Relaxed structures from a DFT study of these cases:
- (cyclopentadienyl)tris(dimethylamido)hafnium adsorbed on a full inhibitor layer of (dimethylamino)trimethylsilane (bound by SiMe3(NMe2) + H* → SiC3H9* + C2H7N; 2.8 per nm²), less one molecule per cell, on amorphous SiO2 with 4.1 OH per nm²
- the reaction O-H* + HfCp(NMe2)3 → O-Hf(C5H5)(NMe2)2* + HNMe2 (HfCp(NMe2)3 = (cyclopentadienyl)tris(dimethylamido)hafnium) at a full inhibitor layer of (dimethylamino)trimethylsilane (bound by SiMe3(NMe2) + H* → SiC3H9* + C2H7N; 2.8 per nm²), less one molecule per cell, on amorphous SiO2 with 4.1 OH per nm²
- the reaction O-[C3H9Si]* + HfCp(NMe2)3 → O-Hf(C5H5)(NMe2)2* + [C3H9Si]NMe2 (HfCp(NMe2)3 = (cyclopentadienyl)tris(dimethylamido)hafnium) at a full inhibitor layer of (dimethylamino)trimethylsilane (bound by SiMe3(NMe2) + H* → SiC3H9* + C2H7N; 2.8 per nm²) on amorphous SiO2 with 4.1 OH per nm²
- the reaction O-[C3H9Si]* + HfCp(NMe2)3 → O-Hf(C5H5)(NMe2)2* + [C3H9Si]NMe2 (HfCp(NMe2)3 = (cyclopentadienyl)tris(dimethylamido)hafnium) at a full inhibitor layer of (dimethylamino)trimethylsilane (bound by SiMe3(NMe2) + H* → SiC3H9* + C2H7N; 2.8 per nm²), less one molecule per cell, on amorphous SiO2 with 4.1 OH per nm²
- the reaction O-H* + HfCp(NMe2)3 → O-Hf(C5H5)(NMe2)2* + HNMe2 (HfCp(NMe2)3 = (cyclopentadienyl)tris(dimethylamido)hafnium) at a full inhibitor layer of (dimethylamino)trimethylsilane (bound by SiMe3(NMe2) + H* → SiC3H9* + C2H7N; 2.8 per nm²) on amorphous SiO2 with 4.1 OH per nm²
- (cyclopentadienyl)tris(dimethylamido)hafnium adsorbed on a full inhibitor layer of (dimethylamino)trimethylsilane (bound by SiMe3(NMe2) + H* → SiC3H9* + C2H7N; 2.8 per nm²) on amorphous SiO2 with 4.1 OH per nm²

They can include metastable forms and reference structures, such as a clean host or a free molecule. Learned potentials proposed many of the starting structures, and made any amorphous part.

A slab (C23H67HfN3O60Si33), relaxed in r2SCAN+rVV10 with the first 34 atoms held:
187
Lattice="12.0481 0 0 -0.1842 12.0409 0 0 0 32.5" pbc="T T F"
H 6.495 8.504 6
H 1.397 2.37 6.221
H 5.891 4.253 6.189
H 11.44 11.547 6.236
O 0.269 11.591 6.618
O 0.771 2.226 6.933
O 8.161 3.645 7.092
H 10.633 4.226 7.212
Si 6.606 3.958 7.436
Si 6.571 8.685 7.449
Si 0.771 0.764 7.654
O 7.192 10.182 7.744
H 2.94 4.14 7.884
Si 9.444 3.98 8.027
O 5.941 2.668 8.148
O 7.549 7.546 8.092
O 5.076 8.57 8.086
O 2.237 0.405 8.21
O 6.488 5.182 8.481
O 9.145 0.083 8.704
O 11.695 0.874 8.784
O 9.067 5.368 8.81
O 3.884 10.753 8.875
O 9.703 2.679 8.951
Si 7.654 6.183 8.968
Si 7.948 10.878 9.001
Si 3.326 0.06 9.347
Si 10.2 1.178 9.301
Si 4.285 9.267 9.312
O 8.806 9.659 9.647
O 2.968 8.441 9.835
O 6.863 11.426 10.101
O 5.329 9.28 10.562
O 2.308 11.819 10.685
Si 3.001 4.302 9.328
O 2.983 5.896 9.473
O 4.465 1.168 9.662
Si 5.35 2.524 9.654
O 4.372 3.755 9.983
O 1.797 3.581 10.141
O 7.301 6.459 10.514
Si 2.835 7.025 10.589
O 6.538 2.65 10.752
O 10.337 1.106 10.908
Si 9.221 9.502 11.215
O 1.397 6.778 11.313
O 10.689 10.057 11.535
O 11.747 3.27 11.559
O 4.137 7.03 11.577
O 9.037 3.197 11.74
Si 1.316 3.31 11.666
O 9.03 7.98 11.695
Si 7.113 11.486 11.72
Si 10.446 2.385 11.914
Si 7.697 7.09 11.933
Si 4.986 8.389 11.908
Si 7.594 2.476 11.959
Si 2.014 0.29 12.136
O 7.895 0.893 12.062
O 8.205 10.382 12.096
O 1.995 1.925 12.214
O 0.324 11.857 12.398
O 6.428 7.961 12.518
O 1.743 4.563 12.635
Si 1.187 6.094 12.786
O 5.92 11.226 12.787
O 4.02 9.244 12.869
Si 11.389 10.67 12.861
O 8.036 5.973 13.031
O 2.772 11.6 13.24
O 10.675 1.899 13.425
O 7.043 2.889 13.427
O 0.214 9.42 13.416
O 11.765 6.02 13.479
O 1.941 7.199 13.72
Si 3.385 10.267 13.946
O 10.341 11.361 13.914
Si 1.147 8.486 14.363
Si 5.934 11.337 14.433
Si 10.184 0.818 14.519
Si 8.37 6.175 14.613
H 4.256 3.619 14.688
O 6.053 0.864 14.803
O 8.624 1.166 14.813
Si 7.221 1.973 14.77
H 1.517 2.381 14.761
O 9.739 7.042 14.763
H 6.693 7.636 14.803
H 5.17 5.125 14.858
O 2.331 9.451 14.863
Si 11.26 6.543 14.962
O 4.537 10.724 14.963
H 1.139 11.602 15.104
O 7.137 10.564 15.155
O 8.691 4.796 15.349
O 7.131 6.953 15.321
C 4.593 4.374 15.404
O 0.124 7.828 15.428
H 0.634 3.549 15.743
H 8.003 4.182 15.665
C 1.249 2.649 15.787
H 3.702 4.868 15.803
O 10.934 1.038 15.916
O 6.979 2.931 16.05
O 11.418 5.419 16.091
H 9.536 8.957 16.18
C 1.108 11.704 16.188
H 2.179 2.893 16.305
H 10.024 10.634 16.442
H 2.141 11.698 16.542
Si 0.391 1.214 16.595
H 0.604 10.822 16.59
Si 5.607 3.616 16.766
C 9.362 9.841 16.793
Si 7.592 10.381 16.766
H 3.836 7.674 16.851
H 4.344 1.487 17.01
H 2.333 6.758 17.032
H 6.57 8.149 17.2
H 8.35 0.708 17.345
H 10.125 2.918 17.264
H 5.402 9.454 17.433
H 2.429 9.649 17.438
H 6.893 5.615 17.457
H 6.627 0.389 17.598
C 3.209 7.14 17.581
C 6.445 9.162 17.58
C 4.648 2.302 17.672
H 8.875 4.052 17.738
Si 11.029 5.214 17.699
C 7.444 12.003 17.678
H 9.22 6.92 17.804
H 1.008 8.654 17.778
H 9.646 9.604 17.822
C 9.902 3.751 17.93
C 6.289 4.859 17.963
H 3.775 6.286 17.951
H 3.743 2.747 18.1
H 1.248 4.28 18.134
H 10.79 7.631 18.19
C 1.939 9.051 18.215
C 10.167 6.743 18.321
C 0.232 1.331 18.445
H 5.223 1.881 18.5
H 5.5 5.387 18.502
C 0.581 4.986 18.634
H 6.913 4.356 18.706
N 2.816 7.997 18.679
H 6.62 9.142 18.66
H 7.63 11.814 18.74
H 11.626 0.533 18.808
H 11.896 2.278 18.815
H 1.116 5.932 18.751
H 1.221 1.173 18.887
H 9.953 3.389 18.961
H 1.665 9.734 19.028
H 4.013 10.593 19.036
H 9.945 6.64 19.387
H 0.373 4.596 19.634
H 5.497 11.143 19.82
C 4.467 10.805 20.005
H 0.137 7.75 20.302
H 4.922 4.364 20.488
H 6.688 5.982 20.549
H 3.928 11.653 20.46
H 3.245 4.852 20.733
Hf 3.299 7.955 20.652
N 4.642 6.425 20.853
N 4.441 9.635 20.855
H 6.337 7.661 20.98
C 4.27 5.039 21.061
C 6.047 6.626 21.167
C 0.803 7.805 21.151
H 0.989 9.997 21.508
H 1.245 5.664 21.57
C 1.397 6.704 21.812
C 1.253 8.986 21.782
H 6.159 10.153 21.967
H 4.35 4.74 22.119
C 5.099 9.898 22.117
H 6.267 6.387 22.22
H 4.636 10.735 22.664
C 2.12 8.614 22.839
H 5.071 9.019 22.768
C 2.208 7.206 22.858
H 2.802 6.613 23.538
H 2.631 9.293 23.504

A slab (C23H67HfN3O60Si33), relaxed in r2SCAN+rVV10 with the first 34 atoms held:
187
Lattice="12.0481 0 0 -0.1842 12.0409 0 0 0 32.5" pbc="T T F"
H 6.495 8.504 6
H 1.397 2.37 6.221
H 5.891 4.253 6.189
H 11.44 11.547 6.236
O 0.269 11.591 6.618
O 0.771 2.226 6.933
O 8.161 3.645 7.092
H 10.633 4.226 7.212
Si 6.606 3.958 7.436
Si 6.571 8.685 7.449
Si 0.771 0.764 7.654
O 7.192 10.182 7.744
H 2.94 4.14 7.884
Si 9.444 3.98 8.027
O 5.941 2.668 8.148
O 7.549 7.546 8.092
O 5.076 8.57 8.086
O 2.237 0.405 8.21
O 6.488 5.182 8.481
O 9.145 0.083 8.704
O 11.695 0.874 8.784
O 9.067 5.368 8.81
O 3.884 10.753 8.875
O 9.703 2.679 8.951
Si 7.654 6.183 8.968
Si 7.948 10.878 9.001
Si 3.326 0.06 9.347
Si 10.2 1.178 9.301
Si 4.285 9.267 9.312
O 8.806 9.659 9.647
O 2.968 8.441 9.835
O 6.863 11.426 10.101
O 5.329 9.28 10.562
O 2.308 11.819 10.685
Si 3.008 4.3 9.329
O 3.018 5.896 9.457
O 4.471 1.163 9.663
Si 5.356 2.518 9.658
O 4.373 3.744 9.988
O 1.796 3.606 10.154
O 7.297 6.459 10.514
Si 2.854 7.02 10.575
O 6.542 2.645 10.763
O 10.332 1.096 10.908
Si 9.217 9.488 11.211
O 1.412 6.779 11.28
O 10.69 10.043 11.498
O 11.744 3.256 11.568
O 4.144 7.03 11.576
Si 1.311 3.319 11.676
O 9.023 7.969 11.701
Si 7.114 11.473 11.719
O 9.044 3.177 11.763
Si 10.453 2.36 11.931
Si 7.689 7.08 11.941
Si 4.98 8.395 11.914
Si 7.598 2.463 11.973
Si 2.001 0.3 12.127
O 7.889 0.878 12.071
O 8.209 10.373 12.095
O 1.994 1.933 12.215
O 0.307 11.865 12.366
O 6.422 7.962 12.523
O 1.718 4.577 12.647
Si 1.176 6.118 12.752
Si 11.397 10.657 12.818
O 5.921 11.198 12.786
O 3.999 9.234 12.882
O 8.01 5.954 13.036
O 2.747 11.597 13.229
O 10.696 1.854 13.434
O 11.717 6.105 13.353
O 0.238 9.413 13.351
O 7.063 2.863 13.451
O 1.935 7.206 13.708
Si 3.354 10.272 13.945
O 10.348 11.304 13.895
Si 1.132 8.493 14.342
Si 5.927 11.305 14.429
Si 10.219 0.758 14.522
Si 8.328 6.15 14.628
H 6.628 7.575 14.731
O 6.094 0.828 14.814
O 8.662 1.12 14.818
Si 7.266 1.933 14.781
H 4.162 3.007 14.794
H 4.873 4.626 14.755
O 9.705 7.007 14.763
Si 11.242 6.538 14.871
O 2.275 9.498 14.883
O 4.508 10.741 14.949
H 1.95 0.383 15.242
O 7.092 10.486 15.175
O 7.066 6.931 15.298
C 4.425 3.872 15.408
O 8.653 4.79 15.395
O 0.083 7.829 15.373
H 7.982 4.167 15.728
H 3.495 4.287 15.806
O 10.987 0.922 15.912
H 1.737 2.006 15.877
O 11.519 5.348 15.903
O 7.027 2.871 16.079
H 11.529 10.164 16.077
C 1.753 0.95 16.154
H 9.51 9.137 16.362
H 2.596 0.785 16.828
Si 5.587 3.409 16.783
Si 7.328 10.24 16.824
Si 0.152 0.394 16.917
H 5.399 8.703 16.995
C -0.119 10.579 17.002
H 8.349 8.01 17.064
C 8.71 9.037 17.096
H 0.864 10.135 17.166
H 8.923 0.196 17.328
H 4.784 1.113 17.293
H 6.374 5.717 17.279
H 1.413 3.489 17.365
H 7.215 0.591 17.499
H 10.127 3.178 17.492
H 2.025 5.135 17.546
Si 11.621 5.16 17.549
C 5.748 9.577 17.55
H 4.95 10.322 17.534
C 7.773 11.849 17.655
C 4.913 2.044 17.849
H 11.276 10.246 17.811
C 1.258 4.434 17.886
C 6.043 4.851 17.855
H 9.276 4.642 17.979
C 10.207 4.085 18.096
H 0.259 7.489 18.069
H 9.136 9.222 18.087
H 3.937 2.34 18.246
H 10.556 7.315 18.166
H 5.168 5.149 18.438
C 11.505 6.821 18.389
H 4.068 7.16 18.426
H 2.804 10.629 18.384
H 2.803 8.38 18.53
C 11.916 1.094 18.613
H 6.83 4.575 18.562
H 5.899 9.275 18.591
H 5.578 1.852 18.695
H 0.001 2.172 18.666
H 7.832 11.668 18.733
H 10.904 0.862 18.958
H 1.418 4.26 18.954
H 10.303 3.792 19.145
C 3.272 7.558 19.07
H 2.525 6.76 19.194
H 0.571 0.629 19.31
C 2.5 10.877 19.39
H 11.571 6.698 19.474
H 3.986 0.571 19.86
H 0.945 9.345 19.851
C 1.523 10.203 20.163
C 3.025 11.931 20.169
N 3.791 7.985 20.352
H 5.323 6.52 20.451
H 7.417 10 20.485
H 6.798 0.274 20.801
C 4.436 6.857 21.008
H 3.753 5.995 21.079
H 6.457 8.658 21.12
C 6.758 9.69 21.312
Hf 3.718 9.776 21.345
N 5.604 10.562 21.432
C 1.45 10.84 21.423
C 2.383 11.907 21.428
C 6.031 11.926 21.652
H 5.364 0.548 21.809
H 4.75 7.119 22.021
H 7.366 9.699 22.229
H 0.807 10.557 22.243
H 2.757 0.533 22.256
H 6.677 12.003 22.54
H 1.863 7.972 22.743
N 3.54 9.126 23.272
C 2.422 8.28 23.632
H 2.76 7.364 24.139
H 5.159 10.126 24.14
H 1.718 8.786 24.313
C 4.309 9.509 24.434
H 4.695 8.626 24.967
H 3.706 10.078 25.159

A slab (C23H67HfN3O60Si33), relaxed in r2SCAN+rVV10 with the first 34 atoms held:
187
Lattice="12.0481 0 0 -0.1842 12.0409 0 0 0 32.5" pbc="T T F"
H 6.495 8.504 6
H 1.397 2.37 6.221
H 5.891 4.253 6.189
H 11.44 11.547 6.236
O 0.269 11.591 6.618
O 0.771 2.226 6.933
O 8.161 3.645 7.092
H 10.633 4.226 7.212
Si 6.606 3.958 7.436
Si 6.571 8.685 7.449
Si 0.771 0.764 7.654
O 7.192 10.182 7.744
H 2.94 4.14 7.884
Si 9.444 3.98 8.027
O 5.941 2.668 8.148
O 7.549 7.546 8.092
O 5.076 8.57 8.086
O 2.237 0.405 8.21
O 6.488 5.182 8.481
O 9.145 0.083 8.704
O 11.695 0.874 8.784
O 9.067 5.368 8.81
O 3.884 10.753 8.875
O 9.703 2.679 8.951
Si 7.654 6.183 8.968
Si 7.948 10.878 9.001
Si 3.326 0.06 9.347
Si 10.2 1.178 9.301
Si 4.285 9.267 9.312
O 8.806 9.659 9.647
O 2.968 8.441 9.835
O 6.863 11.426 10.101
O 5.329 9.28 10.562
O 2.308 11.819 10.685
Si 3 4.302 9.328
O 2.978 5.896 9.473
O 4.465 1.169 9.663
Si 5.349 2.525 9.654
O 4.372 3.757 9.984
O 1.797 3.579 10.141
O 7.303 6.461 10.515
Si 2.834 7.025 10.589
O 6.54 2.653 10.749
O 10.334 1.105 10.909
Si 9.22 9.501 11.216
O 1.397 6.783 11.316
O 10.69 10.055 11.531
O 11.747 3.27 11.556
O 4.138 7.028 11.575
O 9.037 3.197 11.743
Si 1.316 3.309 11.666
O 9.028 7.98 11.701
Si 7.112 11.486 11.719
Si 10.447 2.385 11.914
Si 7.694 7.09 11.938
Si 4.984 8.389 11.908
Si 7.593 2.479 11.959
Si 2.016 0.29 12.137
O 7.888 0.895 12.063
O 8.207 10.385 12.096
O 1.996 1.925 12.216
O 0.324 11.858 12.397
O 6.424 7.962 12.52
O 1.739 4.565 12.634
Si 1.183 6.096 12.787
O 5.916 11.218 12.781
O 4.012 9.24 12.866
Si 11.39 10.671 12.857
O 8.023 5.971 13.038
O 2.772 11.599 13.244
O 10.681 1.9 13.425
O 7.035 2.893 13.423
O 0.216 9.423 13.413
O 11.757 6.023 13.471
O 1.937 7.198 13.723
Si 3.385 10.263 13.947
O 10.34 11.362 13.908
Si 1.144 8.486 14.364
Si 5.936 11.334 14.425
Si 10.18 0.819 14.514
Si 8.355 6.156 14.624
H 4.237 3.619 14.698
O 6.046 0.863 14.787
O 8.62 1.17 14.798
Si 7.214 1.972 14.762
H 1.493 2.342 14.765
O 9.724 7.024 14.768
H 6.666 7.599 14.831
O 2.331 9.448 14.865
H 5.142 5.119 14.957
Si 11.252 6.54 14.956
O 4.546 10.711 14.96
O 7.154 10.582 15.143
H 1.119 11.571 15.126
O 8.676 4.77 15.349
O 7.115 6.92 15.346
O 0.111 7.83 15.422
C 4.561 4.339 15.456
H 7.984 4.173 15.688
C 1.242 2.617 15.794
H 0.637 3.525 15.754
O 10.918 1.031 15.919
H 3.663 4.808 15.868
O 6.965 2.914 16.054
O 11.418 5.414 16.083
H 9.543 8.92 16.159
C 1.077 11.672 16.21
H 2.182 2.851 16.297
H 10.078 10.59 16.358
Si 0.372 1.193 16.608
H 0.558 10.796 16.606
H 2.106 11.655 16.576
C 9.403 9.827 16.746
Si 7.646 10.411 16.743
Si 5.567 3.522 16.789
H 3.812 7.957 16.811
H 4.343 1.354 16.917
H 2.711 6.617 17.144
H 6.547 8.216 17.189
H 8.481 0.72 17.334
H 10.109 2.942 17.275
H 2.22 9.568 17.49
H 5.463 9.569 17.548
H 6.749 0.452 17.578
C 4.622 2.146 17.617
H 6.707 5.564 17.624
C 3.464 7.279 17.605
C 6.499 9.225 17.598
Si 11.054 5.224 17.699
C 7.551 12.034 17.659
H 8.886 4.099 17.77
H 9.255 6.935 17.819
H 1.012 8.326 17.829
H 9.7 9.616 17.777
C 9.91 3.777 17.948
H 4.311 6.673 17.922
H 3.704 2.556 18.05
H 1.239 4.217 18.138
C 6.194 4.707 18.071
H 10.824 7.647 18.21
C 10.204 6.756 18.333
C 1.852 8.889 18.268
H 5.192 1.701 18.436
C 0.197 1.315 18.457
C 0.622 4.989 18.603
H 1.206 5.912 18.638
H 6.887 4.199 18.746
H 5.373 5.093 18.678
N 2.918 8.018 18.722
H 6.767 9.171 18.657
H 7.726 11.831 18.721
H 11.548 0.549 18.808
H 11.902 2.279 18.823
H 1.171 1.108 18.912
H 9.969 3.411 18.977
H 3.819 10.673 18.968
H 1.457 9.507 19.081
H 9.982 6.643 19.399
H 0.428 4.683 19.635
H 5.307 11.326 19.667
C 4.295 10.963 19.906
H 6.877 6.52 20.187
H 0.28 7.471 20.349
H 3.738 11.819 20.323
H 6.369 8.173 20.576
Hf 3.394 8.042 20.7
N 4.34 9.849 20.825
H 5.469 4.663 20.92
C 6.309 7.134 20.901
N 4.921 6.702 20.985
C 0.939 7.589 21.196
H 3.848 4.976 21.547
C 4.868 5.357 21.524
H 1.624 5.508 21.578
H 0.886 9.785 21.577
C 1.656 6.554 21.841
C 1.26 8.805 21.838
H 6.813 7.049 21.877
H 6.032 10.552 21.876
C 4.998 10.218 22.06
H 5.273 5.316 22.549
H 4.48 11.038 22.584
H 5.055 9.366 22.746
C 2.412 7.132 22.89
C 2.17 8.522 22.887
H 3.073 6.602 23.56
H 2.605 9.246 23.558

A slab (C12H44O60Si33), relaxed in r2SCAN+rVV10 with the first 34 atoms held:
149
Lattice="12.0481 0 0 -0.1842 12.0409 0 0 0 27.5" pbc="T T F"
H 6.495 8.504 6
H 1.397 2.37 6.221
H 5.891 4.253 6.189
H 11.44 11.547 6.235
O 0.269 11.591 6.618
O 0.771 2.226 6.933
O 8.161 3.645 7.092
H 10.633 4.226 7.212
Si 6.606 3.958 7.436
Si 6.571 8.685 7.449
Si 0.771 0.764 7.654
O 7.192 10.182 7.743
H 2.94 4.14 7.884
Si 9.444 3.98 8.027
O 5.941 2.668 8.148
O 7.549 7.546 8.092
O 5.076 8.57 8.086
O 2.237 0.405 8.21
O 6.488 5.182 8.481
O 9.145 0.083 8.704
O 11.695 0.874 8.784
O 9.067 5.368 8.81
O 3.884 10.753 8.875
O 9.703 2.679 8.951
Si 7.654 6.183 8.968
Si 7.948 10.878 9
Si 3.326 0.06 9.347
Si 10.2 1.178 9.301
Si 4.285 9.267 9.312
O 8.806 9.659 9.647
O 2.968 8.441 9.835
O 6.863 11.426 10.101
O 5.329 9.28 10.562
O 2.308 11.819 10.685
Si 3.006 4.3 9.327
O 3.006 5.895 9.462
O 4.468 1.165 9.662
Si 5.352 2.521 9.654
O 4.372 3.749 9.987
O 1.797 3.589 10.141
O 7.298 6.453 10.516
Si 2.841 7.021 10.578
O 6.543 2.648 10.749
O 10.332 1.101 10.909
Si 9.211 9.496 11.218
O 1.396 6.769 11.282
O 10.681 10.041 11.541
O 11.747 3.26 11.558
O 4.133 7.031 11.579
O 9.042 3.195 11.739
Si 1.315 3.307 11.665
O 9.018 7.975 11.699
Si 7.109 11.49 11.718
Si 10.447 2.376 11.919
Si 7.687 7.084 11.938
Si 4.98 8.392 11.909
Si 7.598 2.479 11.958
Si 1.999 0.286 12.133
O 7.895 0.895 12.068
O 8.195 10.38 12.097
O 1.993 1.921 12.21
O 0.302 11.862 12.38
O 6.42 7.962 12.518
O 1.732 4.564 12.633
Si 1.176 6.098 12.756
O 5.904 11.24 12.773
O 4.017 9.252 12.867
Si 11.38 10.671 12.86
O 8.014 5.973 13.048
O 2.729 11.588 13.255
O 10.672 1.894 13.433
O 7.05 2.906 13.422
O 11.739 6.05 13.412
O 0.22 9.436 13.427
O 1.932 7.197 13.692
O 10.327 11.358 13.909
Si 3.372 10.263 13.95
Si 1.146 8.478 14.358
Si 5.914 11.361 14.416
Si 10.172 0.812 14.525
H 4.207 3.493 14.6
Si 8.344 6.207 14.629
H 1.531 2.093 14.747
H 5.1 5.014 14.73
O 6.039 0.889 14.783
O 8.615 1.181 14.818
Si 7.214 1.991 14.767
O 9.733 7.045 14.752
H 6.696 7.701 14.754
Si 11.253 6.533 14.912
O 2.341 9.423 14.873
O 4.523 10.747 14.954
O 7.121 10.594 15.138
C 4.525 4.276 15.295
O 7.124 7.038 15.307
H 0.992 11.29 15.331
O 8.633 4.85 15.416
O 0.125 7.802 15.413
H 0.727 3.355 15.676
H 7.945 4.223 15.705
H 3.622 4.772 15.664
C 1.299 2.429 15.762
O 10.912 0.997 15.932
O 6.95 2.948 16.048
O 11.425 5.36 15.989
H 2.25 2.655 16.247
H 9.432 8.892 16.197
H 9.977 10.555 16.414
C 0.984 11.503 16.398
Si 0.356 1.099 16.653
Si 5.528 3.592 16.703
H 2.022 11.484 16.736
C 9.293 9.794 16.792
Si 7.549 10.406 16.754
H 0.451 10.687 16.894
H 4.349 1.419 16.984
H 6.331 8.261 17.118
H 8.411 0.7 17.361
H 10.113 2.989 17.357
H 6.641 5.703 17.377
H 5.319 9.661 17.502
H 6.668 0.469 17.553
C 4.618 2.259 17.629
Si 11.182 5.237 17.633
C 6.332 9.254 17.565
C 7.457 12.031 17.666
H 9.58 9.573 17.823
H 8.97 4.229 17.85
C 6.07 4.921 17.88
H 9.471 7.015 17.862
C 9.984 3.86 18.001
H 1.339 4.121 17.968
H 3.698 2.672 18.053
H 11.096 7.684 18.062
H 1.441 5.869 18.181
H 5.194 5.395 18.33
C 10.461 6.824 18.285
C 0.825 4.988 18.383
C 0.157 1.36 18.485
H 5.215 1.879 18.461
H 6.581 9.146 18.625
H 6.677 4.509 18.69
H 7.594 11.829 18.733
H 11.982 2.379 18.786
H 11.409 0.712 18.865
H 1.086 1.058 18.977
H 10.07 3.533 19.041
H 10.347 6.76 19.371
H 0.769 4.862 19.467

A slab (C12H44O60Si33), relaxed in r2SCAN+rVV10 with the first 34 atoms held:
149
Lattice="12.0481 0 0 -0.1842 12.0409 0 0 0 27.5" pbc="T T F"
H 6.495 8.504 6
H 1.397 2.37 6.221
H 5.891 4.253 6.189
H 11.44 11.547 6.235
O 0.269 11.591 6.618
O 0.771 2.226 6.933
O 8.161 3.645 7.092
H 10.633 4.226 7.212
Si 6.606 3.958 7.436
Si 6.571 8.685 7.449
Si 0.771 0.764 7.654
O 7.192 10.182 7.743
H 2.94 4.14 7.884
Si 9.444 3.98 8.027
O 5.941 2.668 8.148
O 7.549 7.546 8.092
O 5.076 8.57 8.086
O 2.237 0.405 8.21
O 6.488 5.182 8.481
O 9.145 0.083 8.704
O 11.695 0.874 8.784
O 9.067 5.368 8.81
O 3.884 10.753 8.875
O 9.703 2.679 8.951
Si 7.654 6.183 8.968
Si 7.948 10.878 9
Si 3.326 0.06 9.347
Si 10.2 1.178 9.301
Si 4.285 9.267 9.312
O 8.806 9.659 9.647
O 2.968 8.441 9.835
O 6.863 11.426 10.101
O 5.329 9.28 10.562
O 2.308 11.819 10.685
Si 3.023 4.3 9.329
O 3.042 5.895 9.461
O 4.474 1.16 9.664
Si 5.364 2.512 9.657
O 4.385 3.739 9.995
O 1.807 3.603 10.146
O 7.315 6.464 10.518
Si 2.862 7.021 10.574
O 6.571 2.631 10.744
O 10.333 1.077 10.904
Si 9.203 9.485 11.218
O 1.414 6.772 11.265
O 10.668 10.06 11.51
O 11.759 3.243 11.56
O 4.137 7.04 11.589
Si 1.329 3.317 11.67
O 9.029 7.968 11.722
Si 7.104 11.473 11.72
O 9.071 3.159 11.819
Si 10.489 2.323 11.926
Si 4.983 8.402 11.925
Si 7.599 2.442 11.974
Si 7.682 7.091 11.958
Si 1.99 0.298 12.123
O 7.918 0.868 12.068
O 8.178 10.356 12.099
O 2.001 1.931 12.213
O 0.288 11.88 12.357
O 6.422 7.969 12.516
O 1.74 4.576 12.636
Si 1.191 6.115 12.739
Si 11.377 10.676 12.826
O 5.896 11.253 12.776
O 4.006 9.253 12.891
O 7.994 5.947 13.032
O 2.72 11.596 13.231
O 11.735 6.075 13.346
O 10.728 1.843 13.436
O 7.033 2.871 13.426
O 0.223 9.438 13.362
H 9.382 3.832 13.631
O 1.927 7.221 13.692
O 10.328 11.323 13.905
Si 3.349 10.284 13.952
Si 1.122 8.503 14.335
Si 5.911 11.358 14.422
Si 10.212 0.778 14.543
O 9.275 4.187 14.521
Si 8.587 5.66 14.512
O 6.12 0.874 14.824
O 8.672 1.202 14.846
Si 7.267 2.014 14.81
H 4.029 2.754 14.813
H 4.603 4.426 14.844
Si 11.317 6.463 14.893
O 9.731 6.761 14.871
O 2.269 9.499 14.884
O 4.488 10.804 14.945
O 7.071 10.524 15.148
H 1.816 0.325 15.225
O 0.063 7.825 15.353
C 4.215 3.612 15.463
O 7.453 5.714 15.658
O 11.004 0.921 15.923
H 3.255 3.939 15.871
H 7.233 4.813 15.946
O 11.751 5.301 15.904
O 6.932 2.96 16.084
H 11.452 10.044 16.148
C 1.755 0.699 16.248
H 1.945 1.773 16.206
H 9.373 8.923 16.331
H 8.034 7.824 16.665
H 2.563 0.228 16.812
Si 5.422 3.199 16.818
Si 7.274 10.168 16.774
C 8.48 8.78 16.939
Si 0.09 0.295 16.962
H 5.205 8.823 16.959
C 11.713 10.5 17.102
H 4.86 0.805 17.163
H 10.206 3.059 17.24
H 8.919 11.958 17.303
H 7.464 0.513 17.522
Si 11.633 5.07 17.545
H 5.742 5.586 17.499
C 5.651 9.642 17.529
H 0.576 10.014 17.461
H 1.476 3.447 17.556
H 9.257 4.508 17.557
H 4.916 10.445 17.585
C 7.923 11.682 17.652
C 4.93 1.693 17.792
C 10.165 3.968 17.842
H 10.91 10.257 17.801
H 2.009 5.101 17.866
C 5.638 4.622 17.999
H 10.478 7.21 18
H 8.79 8.714 17.986
C 1.227 4.369 18.083
H 3.949 1.865 18.243
H 0.169 7.386 18.225
C 11.372 6.713 18.383
H 5.836 9.279 18.544
H 5.635 1.494 18.602
H 6.513 4.474 18.637
C 11.88 1.032 18.65
H 0.012 2.104 18.693
H 4.761 4.675 18.651
H 7.989 11.477 18.725
H 10.066 3.684 18.893
H 10.859 0.848 18.994
H 1.254 4.162 19.156
H 0.511 0.548 19.358
H 11.24 6.579 19.46
